Relaxed structures from a DFT study of these cases:
- RuO4 adsorbed on a full inhibitor layer of pivalic acid (bound by tBuCOOH + OH* → C5H9O2* + H2O; 2.8 per nm²) on amorphous SiO2 with 4.1 OH per nm²
- the reaction [C5H8O2]H* + RuO4 → [C5H8O2]ORuO2(OH)* at a full inhibitor layer of pivalic acid (bound by tBuCOOH + OH* → C5H9O2* + H2O; 2.8 per nm²) on amorphous SiO2 with 4.1 OH per nm²
- the reaction O-H* + RuO4 → O-RuO3(OH)* at a full inhibitor layer of pivalic acid (bound by tBuCOOH + OH* → C5H9O2* + H2O; 2.8 per nm²) on amorphous SiO2 with 4.1 OH per nm²
- RuO4 adsorbed on a full inhibitor layer of pivalic acid (bound by tBuCOOH + OH* → C5H9O2* + H2O; 2.8 per nm²), less one molecule per cell, on amorphous SiO2 with 4.1 OH per nm²
- the reaction O-H* + RuO4 → O-RuO3(OH)* at a full inhibitor layer of pivalic acid (bound by tBuCOOH + OH* → C5H9O2* + H2O; 2.8 per nm²), less one molecule per cell, on amorphous SiO2 with 4.1 OH per nm²
- the reaction [C5H8O2]H* + RuO4 → [C5H8O2]ORuO2(OH)* at a full inhibitor layer of pivalic acid (bound by tBuCOOH + OH* → C5H9O2* + H2O; 2.8 per nm²), less one molecule per cell, on amorphous SiO2 with 4.1 OH per nm²

They can include metastable forms and reference structures, such as a clean host or a free molecule. Learned potentials proposed many of the starting structures, and made any amorphous part.

A slab (C20H44O68RuSi29), relaxed in r2SCAN+rVV10 with the first 34 atoms held:
162
Lattice="12.0481 0 0 -0.1842 12.0409 0 0 0 27.5" pbc="T T F"
H 6.495 8.504 6
H 1.397 2.37 6.221
H 5.891 4.253 6.189
H 11.44 11.547 6.235
O 0.269 11.591 6.618
O 0.771 2.226 6.933
O 8.161 3.645 7.092
H 10.633 4.226 7.212
Si 6.606 3.958 7.436
Si 6.571 8.685 7.449
Si 0.771 0.764 7.654
O 7.192 10.182 7.743
H 2.94 4.14 7.884
Si 9.444 3.98 8.027
O 5.941 2.668 8.148
O 7.549 7.546 8.092
O 5.076 8.57 8.086
O 2.237 0.405 8.21
O 6.488 5.182 8.481
O 9.145 0.083 8.704
O 11.695 0.874 8.784
O 9.067 5.368 8.81
O 3.884 10.753 8.875
O 9.703 2.679 8.951
Si 7.654 6.183 8.968
Si 7.948 10.878 9
Si 3.326 0.06 9.347
Si 10.2 1.178 9.301
Si 4.285 9.267 9.312
O 8.806 9.659 9.647
O 2.968 8.441 9.835
O 6.863 11.426 10.101
O 5.329 9.28 10.562
O 2.308 11.819 10.685
Si 3.003 4.295 9.334
O 2.989 5.891 9.475
O 4.473 1.165 9.658
Si 5.359 2.518 9.664
O 4.377 3.749 9.987
O 1.796 3.595 10.163
O 7.309 6.451 10.519
Si 2.844 7.026 10.583
O 6.53 2.632 10.798
O 10.336 1.097 10.905
Si 9.19 9.472 11.215
O 1.412 6.802 11.319
O 10.677 9.995 11.466
O 11.73 3.277 11.576
O 4.135 7.032 11.58
Si 1.3 3.311 11.683
O 9.015 7.956 11.733
Si 7.092 11.475 11.715
O 9.043 3.158 11.793
Si 10.461 2.351 11.936
Si 4.979 8.395 11.919
Si 7.599 2.438 11.999
Si 7.678 7.07 11.956
Si 2 0.291 12.132
O 7.922 0.86 12.08
O 8.165 10.349 12.092
O 1.961 1.923 12.222
O 0.316 11.796 12.273
O 6.414 7.94 12.513
O 1.707 4.574 12.654
O 5.848 11.295 12.737
Si 1.183 6.114 12.776
Si 11.442 10.587 12.755
O 4.005 9.228 12.9
O 8.009 5.91 13.022
O 2.783 11.605 13.203
O 0.273 9.33 13.27
O 10.765 1.777 13.411
O 11.719 6.12 13.394
O 7.083 2.802 13.506
O 1.939 7.173 13.768
Si 3.363 10.296 13.946
O 10.391 11.195 13.852
H 4.419 6.047 14.012
Si 1.151 8.495 14.337
Si 10.295 0.641 14.444
Si 5.934 11.305 14.393
Si 8.603 5.653 14.495
O 9.329 4.222 14.583
H 5.13 4.544 14.629
O 8.776 1.019 14.826
Si 7.401 1.862 14.799
O 6.213 0.788 14.909
C 4.5 5.397 14.885
Si 11.279 6.55 14.914
O 9.687 6.803 14.908
O 2.263 9.524 14.873
O 7.195 10.48 14.945
H 7.144 9.512 14.954
O 4.532 10.74 14.951
O 1.032 0.282 15.084
H 3.501 5.033 15.134
O 6.743 7.782 15.45
O 0.066 7.878 15.391
H 9.508 3.913 15.501
O 7.33 5.634 15.554
H 4.157 8.058 15.615
C 6.439 6.631 15.691
O 11.057 0.737 15.916
C 0.317 0.409 16.047
O 11.65 5.38 15.992
C 5.066 6.157 16.103
O 7.33 2.721 16.195
C 4.194 7.355 16.442
H 3.182 7.01 16.656
O 1.582 4.866 16.874
O 8.989 9.262 16.855
H 5.737 4.318 17.024
C 0.503 5.373 17.017
H 2.332 11.084 16.97
H 2.804 0.777 17.096
O 9.267 3.344 17.117
C 8.193 2.79 17.226
C 5.155 5.196 17.29
H 4.575 7.89 17.316
H 7.635 0.162 17.41
H 0.002 10.128 17.394
C 0.746 0.196 17.484
C 2.066 11.982 17.527
H 4.144 4.877 17.552
H 10.717 7.48 17.561
H 5.692 1.747 17.824
O 6.463 9.76 17.834
H 0.931 2.315 17.922
H 9.938 5.925 17.914
H 9.246 0.538 18.048
C 11.851 11.007 18.013
H 10.774 11.176 18.029
H 1.15 7.818 18.081
Ru 7.919 8.966 18.116
C 8.176 0.607 18.248
H 5.61 5.677 18.159
C 10.704 6.628 18.244
C 0.391 1.444 18.298
H 11.371 1.659 18.251
C 0.026 5.968 18.341
O 7.639 7.311 18.285
C 7.746 2.07 18.483
H 2.381 11.853 18.565
C 6.233 2.115 18.696
C 1.077 6.991 18.791
H 5.89 3.126 18.918
H 2.058 6.526 18.883
H 11.277 4.066 19.038
H 0.135 10.79 19.031
H 7.95 0.033 19.149
H 10.419 7 19.231
H 0.675 1.291 19.342
C -0.034 4.809 19.348
H 0.939 4.327 19.44
H 5.983 1.479 19.547
O 8.598 9.554 19.545
H 9.558 2.532 19.592
C 8.479 2.643 19.693
H 8.255 3.704 19.821
H 0.787 7.4 19.762
H 11.72 5.199 20.324
H 8.161 2.113 20.592

A slab (C20H44O68RuSi29), relaxed in r2SCAN+rVV10 with the first 34 atoms held:
162
Lattice="12.0481 0 0 -0.1842 12.0409 0 0 0 27.5" pbc="T T F"
H 6.495 8.504 6
H 1.397 2.37 6.221
H 5.891 4.253 6.189
H 11.44 11.547 6.235
O 0.269 11.591 6.618
O 0.771 2.226 6.933
O 8.161 3.645 7.092
H 10.633 4.226 7.212
Si 6.606 3.958 7.436
Si 6.571 8.685 7.449
Si 0.771 0.764 7.654
O 7.192 10.182 7.743
H 2.94 4.14 7.884
Si 9.444 3.98 8.027
O 5.941 2.668 8.148
O 7.549 7.546 8.092
O 5.076 8.57 8.086
O 2.237 0.405 8.21
O 6.488 5.182 8.481
O 9.145 0.083 8.704
O 11.695 0.874 8.784
O 9.067 5.368 8.81
O 3.884 10.753 8.875
O 9.703 2.679 8.951
Si 7.654 6.183 8.968
Si 7.948 10.878 9
Si 3.326 0.06 9.347
Si 10.2 1.178 9.301
Si 4.285 9.267 9.312
O 8.806 9.659 9.647
O 2.968 8.441 9.835
O 6.863 11.426 10.101
O 5.329 9.28 10.562
O 2.308 11.819 10.685
Si 3.004 4.293 9.328
O 3.003 5.889 9.464
O 4.473 1.162 9.66
Si 5.355 2.518 9.656
O 4.373 3.744 9.99
O 1.791 3.574 10.131
O 7.317 6.454 10.521
Si 2.841 7.02 10.574
O 6.551 2.64 10.755
O 10.337 1.104 10.909
Si 9.191 9.486 11.22
O 1.402 6.772 11.287
O 10.672 10.023 11.496
O 11.749 3.271 11.588
O 4.127 7.031 11.579
Si 1.322 3.306 11.663
O 9.013 7.972 11.737
Si 7.093 11.491 11.713
O 9.054 3.175 11.782
Si 10.466 2.361 11.939
Si 4.976 8.391 11.914
Si 7.6 2.468 11.969
Si 7.681 7.077 11.959
Si 2.002 0.29 12.135
O 7.905 0.884 12.088
O 8.167 10.368 12.094
O 1.983 1.921 12.21
O 0.31 11.828 12.325
O 6.407 7.933 12.515
O 1.771 4.567 12.605
O 5.846 11.293 12.726
Si 1.227 6.094 12.765
Si 11.404 10.636 12.798
O 4.011 9.244 12.887
O 8.025 5.917 13.022
O 2.764 11.606 13.229
O 10.735 1.816 13.434
O 7.035 2.889 13.437
O 11.773 6.05 13.406
O 0.222 9.389 13.36
O 1.962 7.234 13.676
Si 3.374 10.294 13.948
O 10.326 11.266 13.861
Si 1.164 8.501 14.325
Si 5.926 11.371 14.377
Si 10.201 0.707 14.467
Si 8.597 5.704 14.508
Si 7.295 1.967 14.75
O 9.209 4.227 14.686
O 6.111 0.883 14.805
O 8.694 1.161 14.835
Si 11.326 6.51 14.906
O 9.748 6.794 14.879
O 2.298 9.499 14.879
O 4.552 10.743 14.945
H 4.386 7.591 14.955
O 7.214 10.669 15.015
H 4.507 5.831 15.136
H 7.228 9.697 15.121
O 0.948 0.149 15.374
O 0.132 7.818 15.389
O 7.255 8.049 15.367
O 1.652 4.99 15.527
H 9.317 3.954 15.626
O 7.335 5.845 15.591
C 4.406 6.775 15.676
C 6.791 7.037 15.853
O 10.916 0.732 15.965
O 7.097 2.832 16.131
O 11.579 5.393 16.107
C 0.08 0.169 16.21
H 3.446 6.758 16.192
C 0.79 4.97 16.371
C 5.542 6.974 16.697
H 5.283 9.134 16.754
H 11.338 9.654 16.774
H 5.623 4.849 17.113
H 1.744 10.375 17.085
C 7.865 2.86 17.234
O 8.947 3.407 17.234
H 7.114 0.243 17.284
H 1.887 2.64 17.346
H 3.054 3.955 17.415
C 5.345 8.293 17.442
H 10.048 10.669 17.444
H 5.278 1.963 17.627
C 11.087 10.358 17.569
C -0.007 11.567 17.585
C 5.583 5.789 17.661
C 1.013 4.575 17.817
O 9.106 6.909 17.77
C 1.427 11.104 17.829
H 2.122 11.945 17.784
H 11.389 3.185 17.899
C 2.152 3.557 17.878
H 8.711 0.488 18.001
H 4.414 8.249 18.011
H 2.354 6.277 18.111
H 6.162 8.484 18.143
C 7.641 0.628 18.159
H 4.684 5.792 18.28
H 6.45 5.835 18.327
C 7.301 2.111 18.427
H 0.65 6.64 18.437
H 10.814 0.927 18.485
C 5.783 2.261 18.546
C 11.786 4.033 18.454
H 11.003 4.791 18.478
C 1.427 5.878 18.528
H 11.183 9.839 18.527
C 11.793 0.495 18.688
H 0.463 1.306 18.802
H 5.5 3.287 18.784
H 1.495 10.651 18.821
H 2.37 3.306 18.919
H 7.338 0.038 19.026
Ru 9.117 7.487 19.349
H 5.429 1.618 19.355
O 8.528 9.063 19.378
H -0.052 3.714 19.478
H 9.077 2.452 19.633
H 1.582 5.675 19.59
H 11.558 11.994 19.636
C 7.998 2.589 19.699
H 7.802 3.648 19.878
O 10.693 7.461 19.944
O 8.137 6.504 20.302
H 7.625 2.021 20.553

A slab (C20H44O68RuSi29), relaxed in r2SCAN+rVV10 with the first 34 atoms held:
162
Lattice="12.0481 0 0 -0.1842 12.0409 0 0 0 27.5" pbc="T T F"
H 6.495 8.504 6
H 1.397 2.37 6.221
H 5.891 4.253 6.189
H 11.44 11.547 6.235
O 0.269 11.591 6.618
O 0.771 2.226 6.933
O 8.161 3.645 7.092
H 10.633 4.226 7.212
Si 6.606 3.958 7.436
Si 6.571 8.685 7.449
Si 0.771 0.764 7.654
O 7.192 10.182 7.743
H 2.94 4.14 7.884
Si 9.444 3.98 8.027
O 5.941 2.668 8.148
O 7.549 7.546 8.092
O 5.076 8.57 8.086
O 2.237 0.405 8.21
O 6.488 5.182 8.481
O 9.145 0.083 8.704
O 11.695 0.874 8.784
O 9.067 5.368 8.81
O 3.884 10.753 8.875
O 9.703 2.679 8.951
Si 7.654 6.183 8.968
Si 7.948 10.878 9
Si 3.326 0.06 9.347
Si 10.2 1.178 9.301
Si 4.285 9.267 9.312
O 8.806 9.659 9.647
O 2.968 8.441 9.835
O 6.863 11.426 10.101
O 5.329 9.28 10.562
O 2.308 11.819 10.685
Si 3 4.299 9.335
O 2.968 5.893 9.492
O 4.47 1.168 9.659
Si 5.356 2.521 9.66
O 4.379 3.756 9.984
O 1.8 3.582 10.159
O 7.307 6.45 10.519
Si 2.833 7.031 10.6
O 6.54 2.639 10.778
O 10.348 1.107 10.905
Si 9.19 9.473 11.217
O 1.413 6.799 11.364
O 10.678 9.989 11.478
O 11.748 3.292 11.593
O 4.129 7.039 11.59
Si 1.32 3.314 11.688
O 9.01 7.957 11.731
Si 7.099 11.487 11.713
O 9.058 3.175 11.769
Si 10.473 2.365 11.931
Si 4.979 8.399 11.921
Si 7.614 2.456 11.972
Si 7.673 7.072 11.956
Si 1.997 0.29 12.129
O 7.93 0.875 12.072
O 8.166 10.357 12.093
O 1.969 1.92 12.225
O 0.31 11.804 12.263
O 6.413 7.944 12.513
O 1.765 4.566 12.655
O 5.852 11.317 12.733
Si 1.236 6.098 12.832
Si 11.44 10.598 12.763
O 4.022 9.243 12.91
O 7.997 5.907 13.021
O 2.779 11.608 13.203
O 0.287 9.352 13.284
O 10.752 1.796 13.412
O 7.098 2.845 13.47
O 11.803 6.035 13.52
O 1.982 7.199 13.786
O 10.372 11.218 13.84
Si 3.374 10.31 13.95
Si 1.174 8.515 14.344
Si 10.273 0.659 14.439
Si 5.929 11.356 14.386
Si 8.631 5.702 14.484
O 9.351 4.272 14.61
O 8.757 1.054 14.829
Si 7.387 1.909 14.767
O 9.705 6.881 14.823
O 6.185 0.85 14.871
O 2.288 9.538 14.889
O 0.987 0.249 15.042
Si 11.282 6.588 14.969
H 7.122 9.587 15.023
O 7.187 10.557 14.977
O 4.534 10.782 14.953
H 4.435 5.4 15.103
O 0.094 7.907 15.402
O 6.975 7.893 15.4
H 9.484 3.946 15.53
O 7.404 5.724 15.608
H 4.122 7.863 15.615
C 6.654 6.806 15.836
O 11.048 0.786 15.91
C 0.319 0.515 16.013
O 7.282 2.8 16.139
C 4.737 5.263 16.144
H 5.384 4.39 16.204
O 1.491 4.913 16.302
O 11.41 5.594 16.276
O 9.63 9.736 16.327
C 4.49 7.712 16.629
H 2.91 0.725 16.676
H 3.829 5.076 16.716
C 5.434 6.519 16.68
C 0.527 5.296 16.912
H 4.973 8.632 16.959
H 2.145 2.269 17.07
O 9.22 3.304 17.122
H 1.58 10.597 17.142
C 8.109 2.826 17.199
H 3.627 7.516 17.271
H 7.281 0.262 17.384
C 0.878 0.527 17.423
C 2.243 1.225 17.379
H 5.502 1.992 17.71
O 9.051 7.442 17.742
Ru 8.969 9.126 17.744
H -0.074 10.555 17.785
C 0.878 11.091 17.814
O 7.362 9.604 17.899
H 8.894 0.479 18.086
H 11.721 2.218 18.056
C 5.933 6.287 18.116
H 1.498 7.487 18.11
H 11.784 7.597 18.104
C 7.828 0.662 18.24
H 6.687 5.5 18.152
H 2.696 1.198 18.373
C 11.989 1.22 18.405
C 7.548 2.166 18.442
C 0.482 5.567 18.41
H 11.066 0.655 18.538
H 6.362 7.201 18.533
C 6.039 2.38 18.575
H 10.358 5.561 18.564
C 0.586 7.096 18.566
H 5.79 3.437 18.687
H 2.617 5.251 18.66
H 5.088 5.992 18.743
H 1.264 11.035 18.835
H 11.099 4.012 18.947
H 1.64 3.813 18.96
C 11.218 5.09 19.036
H 7.504 0.119 19.13
C 1.676 4.896 19.083
O 9.854 9.725 19.051
H 0.428 1.307 19.379
H 5.685 1.854 19.464
H 9.358 2.475 19.602
H 0.596 7.342 19.63
C 8.29 2.677 19.674
H 8.157 3.755 19.794
H 11.22 5.349 20.098
H 1.666 5.123 20.15
H 7.902 2.18 20.565

A slab (C20H44O64Si29), relaxed in r2SCAN+rVV10 with the first 34 atoms held:
157
Lattice="12.0481 0 0 -0.1842 12.0409 0 0 0 27.5" pbc="T T F"
H 6.495 8.504 6
H 1.397 2.37 6.221
H 5.891 4.253 6.189
H 11.44 11.547 6.235
O 0.269 11.591 6.618
O 0.771 2.226 6.933
O 8.161 3.645 7.092
H 10.633 4.226 7.212
Si 6.606 3.958 7.436
Si 6.571 8.685 7.449
Si 0.771 0.764 7.654
O 7.192 10.182 7.743
H 2.94 4.14 7.884
Si 9.444 3.98 8.027
O 5.941 2.668 8.148
O 7.549 7.546 8.092
O 5.076 8.57 8.086
O 2.237 0.405 8.21
O 6.488 5.182 8.481
O 9.145 0.083 8.704
O 11.695 0.874 8.784
O 9.067 5.368 8.81
O 3.884 10.753 8.875
O 9.703 2.679 8.951
Si 7.654 6.183 8.968
Si 7.948 10.878 9
Si 3.326 0.06 9.347
Si 10.2 1.178 9.301
Si 4.285 9.267 9.312
O 8.806 9.659 9.647
O 2.968 8.441 9.835
O 6.863 11.426 10.101
O 5.329 9.28 10.562
O 2.308 11.819 10.685
Si 3 4.301 9.335
O 2.966 5.895 9.491
O 4.469 1.169 9.659
Si 5.355 2.523 9.66
O 4.378 3.758 9.983
O 1.8 3.589 10.162
O 7.312 6.447 10.52
Si 2.833 7.032 10.601
O 6.537 2.642 10.781
O 10.342 1.104 10.905
Si 9.195 9.471 11.216
O 1.414 6.801 11.366
O 10.683 9.988 11.477
O 11.744 3.29 11.584
O 4.131 7.037 11.589
Si 1.317 3.316 11.688
O 9.011 7.956 11.733
Si 7.102 11.481 11.713
O 9.054 3.173 11.772
Si 10.47 2.365 11.926
Si 4.976 8.4 11.92
Si 7.609 2.455 11.976
Si 7.67 7.074 11.957
Si 2.003 0.294 12.131
O 7.92 0.874 12.074
O 8.183 10.364 12.092
O 1.972 1.925 12.224
O 0.314 11.812 12.265
O 6.415 7.955 12.501
O 1.748 4.568 12.662
O 5.865 11.284 12.739
Si 1.227 6.103 12.833
Si 11.45 10.599 12.758
O 4.011 9.24 12.904
O 7.973 5.912 13.033
O 2.786 11.612 13.206
O 0.31 9.356 13.264
O 10.758 1.797 13.406
O 7.096 2.838 13.476
O 11.788 6.055 13.512
O 1.98 7.196 13.792
Si 3.379 10.309 13.95
O 10.396 11.212 13.857
Si 1.179 8.521 14.339
Si 10.288 0.662 14.437
Si 5.95 11.323 14.392
Si 8.61 5.719 14.496
O 9.342 4.293 14.621
O 8.769 1.046 14.825
Si 7.392 1.89 14.764
O 9.683 6.907 14.815
O 6.2 0.821 14.867
O 2.29 9.543 14.892
O 1.022 0.346 15.035
Si 11.26 6.618 14.954
H 7.151 9.561 15.033
O 7.206 10.531 14.996
O 4.548 10.76 14.954
H 4.409 5.327 15.134
O 6.814 7.851 15.301
O 0.079 7.932 15.385
H 9.472 3.96 15.537
O 7.413 5.735 15.648
H 4.047 7.783 15.672
C 6.59 6.782 15.823
O 11.065 0.81 15.904
C 0.346 0.598 16.004
O 7.284 2.775 16.14
H 5.39 4.333 16.223
C 4.725 5.192 16.172
O 1.473 4.994 16.349
O 11.379 5.629 16.269
H 2.936 0.826 16.67
C 5.405 6.461 16.704
C 4.43 7.631 16.68
H 3.826 4.988 16.754
C 0.487 5.366 16.931
H 2.176 2.378 17.048
H 4.895 8.561 17.007
O 9.211 3.279 17.141
C 8.107 2.785 17.204
H 1.588 10.701 17.168
H 3.583 7.409 17.333
H 7.279 0.201 17.354
C 0.903 0.643 17.415
C 2.269 1.336 17.366
H 5.503 1.921 17.696
H -0.059 10.681 17.826
C 0.895 11.213 17.837
H 8.891 0.407 18.05
H 11.762 2.358 18.012
H 6.677 5.421 18.137
C 5.94 6.226 18.125
H 1.423 7.571 18.103
H 11.708 7.688 18.098
C 7.829 0.593 18.211
H 2.719 1.317 18.361
C 12.011 1.361 18.377
C 7.547 2.094 18.433
C 0.405 5.656 18.423
H 11.076 0.814 18.502
H 10.279 5.683 18.534
H 6.407 7.129 18.526
C 6.037 2.305 18.565
C 0.51 7.188 18.563
H 5.784 3.36 18.684
H 2.531 5.34 18.724
H 5.111 5.951 18.781
H 10.984 4.12 18.923
H 1.295 11.176 18.854
H 1.549 3.905 19.015
C 11.122 5.195 19.022
H 7.508 0.044 19.099
C 1.582 4.989 19.13
H 0.44 1.454 19.356
H 5.683 1.771 19.45
H 9.353 2.392 19.6
H 0.524 7.442 19.625
C 8.284 2.588 19.675
H 8.147 3.663 19.813
H 11.105 5.449 20.084
H 1.55 5.225 20.196
H 7.896 2.075 20.557

A slab (C20H44O64Si29), relaxed in r2SCAN+rVV10 with the first 34 atoms held:
157
Lattice="12.0481 0 0 -0.1842 12.0409 0 0 0 27.5" pbc="T T F"
H 6.495 8.504 6
H 1.397 2.37 6.221
H 5.891 4.253 6.189
H 11.44 11.547 6.235
O 0.269 11.591 6.618
O 0.771 2.226 6.933
O 8.161 3.645 7.092
H 10.633 4.226 7.212
Si 6.606 3.958 7.436
Si 6.571 8.685 7.449
Si 0.771 0.764 7.654
O 7.192 10.182 7.743
H 2.94 4.14 7.884
Si 9.444 3.98 8.027
O 5.941 2.668 8.148
O 7.549 7.546 8.092
O 5.076 8.57 8.086
O 2.237 0.405 8.21
O 6.488 5.182 8.481
O 9.145 0.083 8.704
O 11.695 0.874 8.784
O 9.067 5.368 8.81
O 3.884 10.753 8.875
O 9.703 2.679 8.951
Si 7.654 6.183 8.968
Si 7.948 10.878 9
Si 3.326 0.06 9.347
Si 10.2 1.178 9.301
Si 4.285 9.267 9.312
O 8.806 9.659 9.647
O 2.968 8.441 9.835
O 6.863 11.426 10.101
O 5.329 9.28 10.562
O 2.308 11.819 10.685
Si 3.002 4.299 9.332
O 2.988 5.894 9.475
O 4.472 1.166 9.657
Si 5.356 2.519 9.662
O 4.374 3.751 9.986
O 1.793 3.603 10.158
O 7.31 6.449 10.52
Si 2.845 7.027 10.585
O 6.526 2.637 10.795
O 10.334 1.101 10.904
Si 9.191 9.47 11.215
O 1.414 6.804 11.325
O 10.677 9.995 11.468
O 11.729 3.287 11.569
O 4.135 7.031 11.583
Si 1.3 3.317 11.679
O 9.011 7.955 11.735
Si 7.096 11.474 11.716
O 9.038 3.168 11.78
Si 10.457 2.363 11.925
Si 4.977 8.397 11.919
Si 7.597 2.444 11.992
Si 7.673 7.07 11.959
Si 2.001 0.296 12.131
O 7.914 0.865 12.078
O 8.178 10.357 12.094
O 1.963 1.928 12.211
O 0.316 11.802 12.265
O 6.412 7.945 12.512
O 1.712 4.575 12.656
O 5.862 11.273 12.745
Si 1.191 6.115 12.783
Si 11.446 10.593 12.752
O 3.996 9.228 12.898
O 7.989 5.908 13.03
O 2.782 11.609 13.204
O 0.284 9.338 13.26
O 10.753 1.797 13.401
O 11.728 6.111 13.403
O 7.088 2.811 13.501
O 1.944 7.179 13.775
Si 3.364 10.299 13.943
O 10.413 11.21 13.863
H 4.41 5.942 14.189
Si 1.153 8.504 14.335
Si 10.302 0.661 14.439
Si 5.944 11.293 14.401
Si 8.591 5.676 14.504
O 9.321 4.246 14.614
O 8.778 1.02 14.823
Si 7.398 1.86 14.787
O 6.208 0.789 14.887
H 5.101 4.481 14.918
Si 11.269 6.569 14.907
O 9.68 6.836 14.869
O 2.258 9.541 14.877
O 1.061 0.562 14.989
O 7.192 10.486 14.998
O 4.534 10.736 14.95
C 4.497 5.368 15.114
H 7.12 9.521 15.088
H 3.496 5.056 15.418
O 6.753 7.818 15.442
O 0.057 7.896 15.381
H 9.481 3.938 15.534
O 7.343 5.673 15.592
H 4.128 8.05 15.648
C 6.461 6.682 15.74
O 11.082 0.8 15.9
C 0.379 0.648 15.98
O 11.627 5.418 16.015
O 7.319 2.723 16.179
C 5.112 6.22 16.243
C 4.233 7.428 16.533
H 3.243 7.084 16.838
H 2.636 11.759 16.819
H 2.801 1.479 16.905
O 1.488 5.068 17.105
C 0.373 5.515 17.12
C 8.167 2.727 17.226
O 9.225 3.317 17.171
H 7.71 0.045 17.255
H 5.885 4.48 17.276
H 4.654 8.048 17.327
C 0.898 0.559 17.4
C 2.424 0.569 17.374
H 10.452 7.588 17.423
H 0.551 10.426 17.38
C 5.279 5.356 17.496
H 5.696 1.542 17.685
H 9.708 6.007 17.734
H 0.746 2.684 17.811
H 4.292 5.024 17.824
H 9.281 0.453 17.959
H 11.161 11.243 18.019
C 0.202 11.271 17.98
C 8.203 0.475 18.128
C 10.412 6.747 18.117
H 0.829 8.013 18.146
C 0.369 1.742 18.214
H 11.328 1.779 18.207
H 5.745 5.918 18.31
H 2.803 0.522 18.398
C 7.715 1.911 18.423
C 11.79 6.138 18.365
C 6.194 1.899 18.586
H 5.807 2.889 18.827
C 0.713 7.209 18.877
H 0.59 11.148 18.994
H 7.784 11.89 18.992
H 10.98 4.236 19.051
H 1.694 6.778 19.076
H 10.02 7.126 19.063
H 0.712 1.655 19.248
H 5.936 1.227 19.407
C 11.668 5.008 19.4
H 9.478 2.386 19.603
H 0.593 4.555 19.594
C 8.393 2.441 19.684
H 0.323 7.641 19.801
H 8.117 3.481 19.871
H 11.28 5.421 20.333
H 8.079 1.843 20.542

A slab (C20H44O64Si29), relaxed in r2SCAN+rVV10 with the first 34 atoms held:
157
Lattice="12.0481 0 0 -0.1842 12.0409 0 0 0 27.5" pbc="T T F"
H 6.495 8.504 6
H 1.397 2.37 6.221
H 5.891 4.253 6.189
H 11.44 11.547 6.235
O 0.269 11.591 6.618
O 0.771 2.226 6.933
O 8.161 3.645 7.092
H 10.633 4.226 7.212
Si 6.606 3.958 7.436
Si 6.571 8.685 7.449
Si 0.771 0.764 7.654
O 7.192 10.182 7.743
H 2.94 4.14 7.884
Si 9.444 3.98 8.027
O 5.941 2.668 8.148
O 7.549 7.546 8.092
O 5.076 8.57 8.086
O 2.237 0.405 8.21
O 6.488 5.182 8.481
O 9.145 0.083 8.704
O 11.695 0.874 8.784
O 9.067 5.368 8.81
O 3.884 10.753 8.875
O 9.703 2.679 8.951
Si 7.654 6.183 8.968
Si 7.948 10.878 9
Si 3.326 0.06 9.347
Si 10.2 1.178 9.301
Si 4.285 9.267 9.312
O 8.806 9.659 9.647
O 2.968 8.441 9.835
O 6.863 11.426 10.101
O 5.329 9.28 10.562
O 2.308 11.819 10.685
Si 3.001 4.3 9.336
O 2.976 5.894 9.486
O 4.472 1.166 9.658
Si 5.357 2.52 9.663
O 4.379 3.754 9.984
O 1.8 3.594 10.166
O 7.295 6.467 10.507
Si 2.839 7.03 10.596
O 6.53 2.629 10.795
O 10.335 1.102 10.905
Si 9.188 9.476 11.216
O 1.412 6.807 11.345
O 10.666 10.013 11.484
O 11.733 3.278 11.57
O 4.137 7.033 11.585
Si 1.304 3.313 11.687
O 9.008 7.966 11.73
Si 7.091 11.491 11.705
O 9.04 3.169 11.793
Si 10.459 2.362 11.93
Si 7.678 7.062 11.947
Si 4.984 8.392 11.923
Si 7.599 2.444 11.997
Si 2.006 0.292 12.136
O 7.937 0.865 12.067
O 8.158 10.354 12.11
O 1.971 1.925 12.223
O 0.311 11.818 12.271
O 6.422 7.939 12.521
O 1.701 4.574 12.665
O 5.843 11.315 12.718
Si 1.179 6.113 12.804
Si 11.447 10.608 12.765
O 4.013 9.234 12.9
O 8.048 5.881 12.964
O 2.777 11.592 13.21
O 0.293 9.359 13.269
O 10.749 1.807 13.413
O 11.719 6.105 13.435
O 7.069 2.785 13.5
O 1.936 7.177 13.792
O 10.389 11.219 13.865
Si 3.37 10.287 13.957
H 7.831 10.115 14.245
Si 1.151 8.507 14.345
Si 5.937 11.294 14.371
Si 10.299 0.676 14.457
Si 8.513 5.76 14.506
O 9.164 4.313 14.732
O 8.764 1.007 14.825
Si 7.387 1.861 14.805
H 4.813 5.037 14.79
O 9.64 6.901 14.836
O 6.213 0.766 14.92
Si 11.223 6.6 14.92
O 2.274 9.522 14.893
O 7.149 10.359 14.88
O 1.039 0.44 15.037
H 5.073 7.521 15.011
O 4.545 10.74 14.954
O 7.13 6.111 15.315
O 0.035 7.92 15.379
H 9.367 3.994 15.643
C 4.501 4.992 15.835
O 11.067 0.802 15.918
H 3.42 5.121 15.888
C 0.356 0.602 16.019
O 11.51 5.484 16.079
C 4.828 7.47 16.072
O 7.29 2.739 16.18
H 4.744 4.002 16.229
H 3.756 7.636 16.188
C 6.675 5.863 16.563
H 5.356 8.279 16.582
C 5.182 6.1 16.661
H 2.808 1.365 16.927
H 2.557 11.643 16.923
O 9.275 3.153 17.122
O 1.398 5.184 17.143
C 8.146 2.729 17.23
C 0.281 5.621 17.17
C 2.384 0.497 17.434
C 0.858 0.563 17.445
O 7.399 5.47 17.445
H 7.661 0.105 17.548
H 10.592 7.869 17.465
H 0.411 10.44 17.54
H 5.629 1.583 17.701
H 0.802 2.714 17.748
H 9.643 6.385 17.707
C 4.738 6.036 18.118
C 10.419 7.022 18.131
C 0.095 11.331 18.088
H 11.053 11.355 18.111
C 0.379 1.811 18.193
H 11.34 1.899 18.175
H 3.655 6.151 18.164
C 8.078 0.623 18.414
H 9.166 0.572 18.359
C 11.703 6.247 18.412
H 0.975 7.977 18.381
H 2.752 0.481 18.462
C 6.073 2.126 18.536
C 7.599 2.089 18.487
H 5.708 3.152 18.513
H 4.998 5.082 18.575
H 5.207 6.827 18.706
H 10.67 4.389 18.887
C 0.702 7.162 19.054
H 10.036 7.42 19.073
H 0.463 11.247 19.112
H 0.713 1.757 19.232
H 7.746 0.102 19.315
C 11.39 5.066 19.349
H 1.604 6.607 19.307
H 5.735 1.663 19.465
H 0.25 4.511 19.588
H 9.291 2.699 19.705
C 8.204 2.779 19.708
H 7.937 3.837 19.723
H 0.289 7.597 19.967
H 10.958 5.452 20.275
H 7.825 2.308 20.616
